Relaxed structures: P-4m2 HgCdTe2(100) [zincblende (110)] on P-43m Cu3NbSe4(110)

3 cells of HgCdTe2(100) on 2 of Cu3NbSe4(110), with [011] along [1-10]; the film is strained by −0.4% and −1.0% in the plane and +0.9% along its normal. The learned potential PET-MAD placed the film on the substrate, for up to three pairs of terminations. DFT then relaxed up to 6 Å on each side of the interface, with the rest of the substrate held and the rest of the film rigid, and the same atoms of each slab alone.

The interface (15 Cd, 36 Cu, 15 Hg, 12 Nb, 48 Se and 30 Te atoms), relaxed in r2SCAN+rVV10:
156
Lattice="0 7.9511 0 -11.2445 0 0 0 0 60.48" pbc="T T F"
Se -6.949 0.237 6.791
Se -1.327 0.237 6.791
Cu -8.191 2.118 7.285
Cu -2.569 2.118 7.285
Cu -11.239 0.035 8.809
Cu -5.616 0.035 8.809
Se -9.848 5.998 8.762
Se -4.226 5.998 8.762
Nb -8.432 7.944 8.761
Nb -2.81 7.944 8.761
Se -9.861 2.058 8.9
Se -4.239 2.058 8.9
Cu -8.393 1.959 10.82
Cu -2.77 1.959 10.82
Se -7.019 3.978 10.776
Se -1.397 3.978 10.776
Cu -8.485 5.951 10.758
Cu -2.863 5.951 10.758
Se -7.037 7.911 10.775
Se -1.414 7.911 10.775
Se -9.848 1.975 12.773
Se -4.226 1.975 12.773
Nb -8.433 3.976 12.773
Cu -5.622 3.976 12.773
Nb -2.811 3.976 12.773
Cu 0 3.976 12.773
Se -9.848 5.976 12.773
Se -4.226 5.976 12.773
Se -7.019 0 14.748
Se -1.397 0 14.748
Cu -8.433 1.988 14.76
Cu -2.811 1.988 14.76
Se -7.019 3.976 14.773
Se -1.397 3.976 14.773
Cu -8.433 5.963 14.76
Cu -2.811 5.963 14.76
Nb -8.433 0 16.748
Cu -5.622 0 16.748
Nb -2.811 0 16.748
Cu 0 0 16.748
Se -9.848 2 16.748
Se -4.226 2 16.748
Se -9.848 5.951 16.748
Se -4.226 5.951 16.748
Se -7.019 0 18.748
Se -1.397 0 18.748
Cu -8.433 1.988 18.736
Cu -2.811 1.988 18.736
Se -7.019 3.976 18.723
Se -1.397 3.976 18.723
Cu -8.433 5.963 18.736
Cu -2.811 5.963 18.736
Se -9.848 1.975 20.724
Se -4.226 1.975 20.724
Nb -8.433 3.976 20.724
Cu -5.622 3.976 20.724
Nb -2.811 3.976 20.724
Cu 0 3.976 20.724
Se -9.848 5.976 20.724
Se -4.226 5.976 20.724
Se -7.019 0 22.699
Se -1.397 0 22.699
Cu -8.433 1.988 22.711
Cu -2.811 1.988 22.711
Se -7.019 3.976 22.724
Se -1.397 3.976 22.724
Cu -8.433 5.963 22.711
Cu -2.811 5.963 22.711
Nb -8.433 0 24.699
Cu -5.622 0 24.699
Nb -2.811 0 24.699
Cu 0 0 24.699
Se -9.848 2 24.699
Se -4.226 2 24.699
Se -9.848 5.951 24.699
Se -4.226 5.951 24.699
Se -7.063 4.07 26.581
Cu -2.669 5.883 26.649
Se -7.029 0.009 26.703
Cu -2.871 1.948 26.681
Cu -8.406 2.027 26.711
Se -1.346 3.834 26.687
Cu -8.506 6.008 26.696
Se -1.383 7.944 26.689
Cu -5.528 4.229 28.461
Se -4.393 2.071 28.56
Se -10.063 5.924 28.592
Cu -11.169 3.744 28.677
Nb -2.777 3.849 28.68
Nb -8.349 4.103 28.674
Se -3.906 6.042 28.73
Se -9.543 1.998 28.843
Se -6.802 4.921 30.394
Cu -2.5 5.717 30.625
Se -1.406 3.618 30.718
Cu -9.181 5.586 30.764
Te -5.714 1.471 32.174
Cd -2.975 1.985 32.391
Te -1.882 7.287 32.443
Te -9.548 4.211 32.812
Cd -6.735 3.937 32.958
Cd -10.471 6.795 33.116
Hg -6.266 0.615 34.715
Te -2.157 3.195 34.841
Hg -2.886 5.981 34.752
Te -5.697 5.735 34.853
Te -9.274 0.519 34.957
Hg -10.696 2.912 35.187
Te -5.689 1.801 37.191
Cd -2.872 1.809 37.187
Te -9.437 4.451 37.191
Cd -6.62 4.459 37.187
Cd -10.368 7.109 37.187
Te -1.941 7.102 37.191
Te -9.464 0.474 39.511
Hg -6.639 0.498 39.516
Hg -10.387 3.148 39.516
Te -1.967 3.124 39.511
Te -5.715 5.775 39.511
Hg -2.89 5.798 39.516
Te -5.689 1.801 41.84
Cd -2.872 1.809 41.835
Te -9.437 4.451 41.84
Cd -6.62 4.459 41.835
Cd -10.368 7.109 41.835
Te -1.941 7.102 41.84
Te -9.464 0.474 44.16
Hg -6.639 0.498 44.165
Hg -10.387 3.148 44.165
Te -1.967 3.124 44.16
Te -5.715 5.775 44.16
Hg -2.89 5.798 44.165
Te -5.689 1.801 46.488
Cd -2.872 1.809 46.484
Te -9.437 4.451 46.488
Cd -6.62 4.459 46.484
Cd -10.368 7.109 46.484
Te -1.941 7.102 46.488
Te -9.464 0.474 48.809
Hg -6.639 0.498 48.814
Hg -10.387 3.148 48.814
Te -1.967 3.124 48.809
Te -5.715 5.775 48.809
Hg -2.89 5.798 48.814
Te -5.668 1.858 51.105
Te -9.417 4.508 51.105
Te -1.92 7.159 51.105
Cd -2.836 1.886 51.211
Cd -6.584 4.537 51.211
Cd -10.333 7.187 51.211
Hg -6.907 0.119 52.865
Hg -10.655 2.77 52.865
Hg -3.159 5.42 52.865
Te -9.548 0.358 53.677
Te -2.051 3.009 53.677
Te -5.8 5.659 53.677

The strained slab of P-4m2 HgCdTe2(100) [zincblende (110)] alone (15 Cd, 15 Hg and 30 Te atoms), relaxed in r2SCAN+rVV10:
60
Lattice="0 7.9511 0 -11.2445 0 0 0 0 34.56" pbc="T T F"
Te -5.783 1.688 6.592
Te -9.531 4.338 6.592
Te -2.035 6.988 6.592
Cd -3.136 1.456 7.419
Cd -6.884 4.107 7.419
Cd -10.633 6.757 7.419
Hg -6.558 0.599 9.044
Hg -10.306 3.25 9.044
Hg -2.81 5.9 9.044
Te -9.418 0.53 9.21
Te -1.922 3.18 9.21
Te -5.67 5.83 9.21
Te -5.696 1.809 11.482
Cd -2.879 1.817 11.478
Te -9.444 4.459 11.482
Cd -6.627 4.467 11.478
Cd -10.375 7.118 11.478
Te -1.947 7.11 11.482
Te -9.47 0.482 13.803
Hg -6.645 0.506 13.808
Te -1.974 3.133 13.803
Hg -10.393 3.156 13.808
Te -5.722 5.783 13.803
Hg -2.897 5.807 13.808
Te -5.696 1.809 16.131
Cd -2.879 1.817 16.127
Te -9.444 4.459 16.131
Cd -6.627 4.467 16.127
Cd -10.375 7.118 16.127
Te -1.947 7.11 16.131
Te -9.47 0.482 18.452
Hg -6.645 0.506 18.456
Te -1.974 3.133 18.452
Hg -10.393 3.156 18.456
Te -5.722 5.783 18.452
Hg -2.897 5.807 18.456
Te -5.696 1.809 20.78
Cd -2.879 1.817 20.776
Te -9.444 4.459 20.78
Cd -6.627 4.467 20.776
Cd -10.375 7.118 20.776
Te -1.947 7.11 20.78
Te -9.47 0.482 23.1
Hg -6.645 0.506 23.105
Te -1.974 3.133 23.1
Hg -10.393 3.156 23.105
Te -5.722 5.783 23.1
Hg -2.897 5.807 23.105
Te -5.675 1.866 25.396
Te -9.423 4.516 25.396
Te -1.927 7.167 25.396
Cd -2.843 1.894 25.502
Cd -6.591 4.545 25.502
Cd -10.339 7.195 25.502
Hg -6.913 0.127 27.156
Hg -10.662 2.778 27.156
Hg -3.165 5.428 27.156
Te -9.554 0.367 27.968
Te -2.058 3.017 27.968
Te -5.806 5.667 27.968

The interface (15 Cd, 36 Cu, 15 Hg, 12 Nb, 48 Se and 30 Te atoms), relaxed in r2SCAN+rVV10:
156
Lattice="0 7.9511 0 -11.2445 0 0 0 0 60.48" pbc="T T F"
Se -6.949 0.237 6.852
Se -1.327 0.237 6.852
Cu -8.191 2.118 7.346
Cu -2.569 2.118 7.346
Se -9.848 5.998 8.823
Se -4.226 5.998 8.823
Nb -8.432 7.944 8.822
Nb -2.81 7.944 8.822
Cu -11.239 0.035 8.87
Cu -5.616 0.035 8.87
Se -9.861 2.058 8.961
Se -4.239 2.058 8.961
Se -7.019 3.978 10.837
Se -1.397 3.978 10.837
Cu -8.485 5.951 10.819
Cu -2.863 5.951 10.819
Se -7.037 7.911 10.836
Se -1.414 7.911 10.836
Cu -8.393 1.959 10.882
Cu -2.77 1.959 10.882
Se -9.848 1.975 12.834
Se -4.226 1.975 12.834
Nb -8.433 3.976 12.834
Cu -5.622 3.976 12.834
Nb -2.811 3.976 12.834
Cu 0 3.976 12.834
Se -9.848 5.976 12.834
Se -4.226 5.976 12.834
Se -7.019 0 14.809
Se -1.397 0 14.809
Cu -8.433 1.988 14.821
Cu -2.811 1.988 14.821
Se -7.019 3.976 14.834
Se -1.397 3.976 14.834
Cu -8.433 5.963 14.821
Cu -2.811 5.963 14.821
Nb -8.433 0 16.809
Cu -5.622 0 16.809
Nb -2.811 0 16.809
Cu 0 0 16.809
Se -9.848 2 16.809
Se -4.226 2 16.809
Se -9.848 5.951 16.809
Se -4.226 5.951 16.809
Se -7.019 0 18.809
Se -1.397 0 18.809
Cu -8.433 1.988 18.797
Cu -2.811 1.988 18.797
Se -7.019 3.976 18.785
Se -1.397 3.976 18.785
Cu -8.433 5.963 18.797
Cu -2.811 5.963 18.797
Se -9.848 1.975 20.785
Se -4.226 1.975 20.785
Nb -8.433 3.976 20.785
Cu -5.622 3.976 20.785
Nb -2.811 3.976 20.785
Cu 0 3.976 20.785
Se -9.848 5.976 20.785
Se -4.226 5.976 20.785
Se -7.019 0 22.76
Se -1.397 0 22.76
Cu -8.433 1.988 22.773
Cu -2.811 1.988 22.773
Se -7.019 3.976 22.785
Se -1.397 3.976 22.785
Cu -8.433 5.963 22.773
Cu -2.811 5.963 22.773
Nb -8.433 0 24.76
Cu -5.622 0 24.76
Nb -2.811 0 24.76
Cu 0 0 24.76
Se -9.848 2 24.76
Se -4.226 2 24.76
Se -9.848 5.951 24.76
Se -4.226 5.951 24.76
Cu -2.879 1.94 26.714
Cu -8.349 2.08 26.739
Se -1.38 3.862 26.687
Cu -8.486 6.015 26.749
Se -7.017 0.034 26.756
Se -6.988 4.121 26.755
Cu -2.719 5.899 26.779
Se -1.396 7.938 26.758
Se -4.409 2.018 28.592
Cu -11.169 3.773 28.646
Se -10.049 5.983 28.614
Nb -2.728 3.732 28.741
Cu -5.522 4.204 28.733
Se -9.549 2.027 28.821
Nb -8.387 4.145 28.767
Se -3.81 5.952 28.999
Cu -8.615 6.429 30.411
Se -1.231 3.287 30.617
Se -6.968 4.774 30.678
Cu -2.233 5.43 30.732
Te -8.591 0.319 32.156
Te -4.553 2.623 32.337
Hg -7.252 2.863 32.802
Te -1.469 6.569 32.779
Hg -11.057 1.049 32.962
Hg -3.963 5.185 33.038
Cd -0.289 4.791 34.538
Te -8.731 4.33 34.688
Cd -7.966 7.067 34.672
Te -5.138 7.002 34.821
Cd -4.019 1.631 34.862
Te -1.228 2.138 34.998
Te -8.696 0.455 37.086
Hg -0.277 0.479 37.091
Hg -7.773 3.129 37.091
Te -4.948 3.106 37.086
Hg -4.025 5.78 37.091
Te -1.2 5.756 37.086
Cd -4.043 1.79 39.41
Te -1.226 1.782 39.414
Te -8.723 4.433 39.414
Cd -0.295 4.441 39.41
Cd -7.791 7.091 39.41
Te -4.974 7.083 39.414
Te -8.696 0.455 41.735
Hg -0.277 0.479 41.74
Hg -7.773 3.129 41.74
Te -4.948 3.106 41.735
Hg -4.025 5.78 41.74
Te -1.2 5.756 41.735
Cd -4.043 1.79 44.059
Te -1.226 1.782 44.063
Te -8.723 4.433 44.063
Cd -0.295 4.441 44.059
Cd -7.791 7.091 44.059
Te -4.974 7.083 44.063
Te -8.696 0.455 46.384
Hg -0.277 0.479 46.389
Hg -7.773 3.129 46.389
Te -4.948 3.106 46.384
Hg -4.025 5.78 46.389
Te -1.2 5.756 46.384
Cd -4.043 1.79 48.708
Te -1.226 1.782 48.712
Te -8.723 4.433 48.712
Cd -0.295 4.441 48.708
Cd -7.791 7.091 48.708
Te -4.974 7.083 48.712
Te -8.748 0.502 50.977
Te -4.999 3.152 50.977
Te -1.251 5.803 50.977
Hg -0.362 0.57 51.149
Hg -7.858 3.22 51.149
Hg -4.11 5.871 51.149
Cd -3.786 1.429 52.769
Cd -0.037 4.08 52.769
Cd -7.534 6.73 52.769
Te -1.139 1.662 53.599
Te -8.635 4.312 53.599
Te -4.887 6.962 53.599

The strained slab of P-4m2 HgCdTe2(100) [zincblende (110)] alone (15 Cd, 15 Hg and 30 Te atoms), relaxed in r2SCAN+rVV10:
60
Lattice="0 7.9511 0 -11.2445 0 0 0 0 34.56" pbc="T T F"
Te -8.612 0.364 6.611
Te -4.864 3.014 6.611
Te -1.116 5.665 6.611
Hg -11.236 0.103 7.436
Hg -7.488 2.753 7.437
Hg -3.74 5.404 7.436
Cd -4.066 1.869 9.043
Cd -0.318 4.52 9.042
Cd -7.814 7.17 9.043
Te -1.237 1.846 9.189
Te -8.734 4.496 9.189
Te -4.986 7.147 9.189
Te -8.688 0.454 11.454
Hg -0.268 0.477 11.459
Hg -7.764 3.128 11.459
Te -4.939 3.104 11.454
Hg -4.016 5.778 11.459
Te -1.191 5.754 11.454
Cd -4.035 1.788 13.777
Te -1.218 1.781 13.782
Te -8.714 4.431 13.782
Cd -0.286 4.439 13.777
Cd -7.783 7.089 13.777
Te -4.966 7.081 13.782
Te -8.688 0.454 16.102
Hg -0.268 0.477 16.107
Hg -7.764 3.128 16.107
Te -4.939 3.104 16.102
Hg -4.016 5.778 16.107
Te -1.191 5.754 16.102
Cd -4.035 1.788 18.426
Te -1.218 1.781 18.43
Te -8.714 4.431 18.43
Cd -0.286 4.439 18.426
Cd -7.783 7.089 18.426
Te -4.966 7.081 18.43
Te -8.688 0.454 20.751
Hg -0.268 0.477 20.756
Hg -7.764 3.128 20.756
Te -4.939 3.104 20.751
Hg -4.016 5.778 20.756
Te -1.191 5.754 20.751
Cd -4.035 1.788 23.075
Te -1.218 1.781 23.079
Te -8.714 4.431 23.079
Cd -0.286 4.439 23.075
Cd -7.783 7.089 23.075
Te -4.966 7.081 23.079
Te -8.739 0.5 25.344
Te -4.991 3.151 25.344
Te -1.242 5.801 25.344
Hg -0.353 0.568 25.517
Hg -7.849 3.218 25.517
Hg -4.101 5.869 25.517
Cd -3.777 1.428 27.136
Cd -0.029 4.078 27.136
Cd -7.525 6.728 27.136
Te -1.13 1.66 27.966
Te -8.627 4.31 27.966
Te -4.878 6.961 27.966
